Relaxed structures: PtAl with Ag on 4 of 12 Pt sites and Ga on 6 of 12 Al sites

The cell and atoms relaxed within their starting symmetry. The learned potential PET-MAD chose the sites of any additives.

The crystal (Ag4Al6Ga6Pt8), relaxed in r2SCAN:
24
Lattice="6.979 -0.0031 -0.0128 -3.4923 6.098 0.0331 -0.0159 0.0379 8.6268" pbc="T T T"
Ga -1.831 4.281 0.349
Ga 2.409 5.335 0.344
Al 2.695 2.537 0.48
Ag 3.447 0.06 1.326
Al 0.028 2.24 1.602
Pt 4.495 2.652 2.31
Pt 1.783 4.022 2.504
Ag -2.754 5.794 2.467
Ga 5.256 0.403 3.329
Ga -0.68 4.342 3.338
Al 2.455 1.572 3.473
Pt 0.101 2.064 4.262
Al 3.602 3.963 4.411
Pt -1.716 5.794 5.192
Ag 1.135 4.686 5.337
Pt 4.218 1.583 5.409
Ga 6.467 0.378 6.175
Al -1.121 3.454 6.166
Al 1.747 2.172 6.302
Pt 3.421 3.978 7.004
Ga -0.207 6.082 7.29
Pt 0.531 3.724 8.124
Ag 5.175 1.737 8.214
Pt 0.993 0.741 8.359
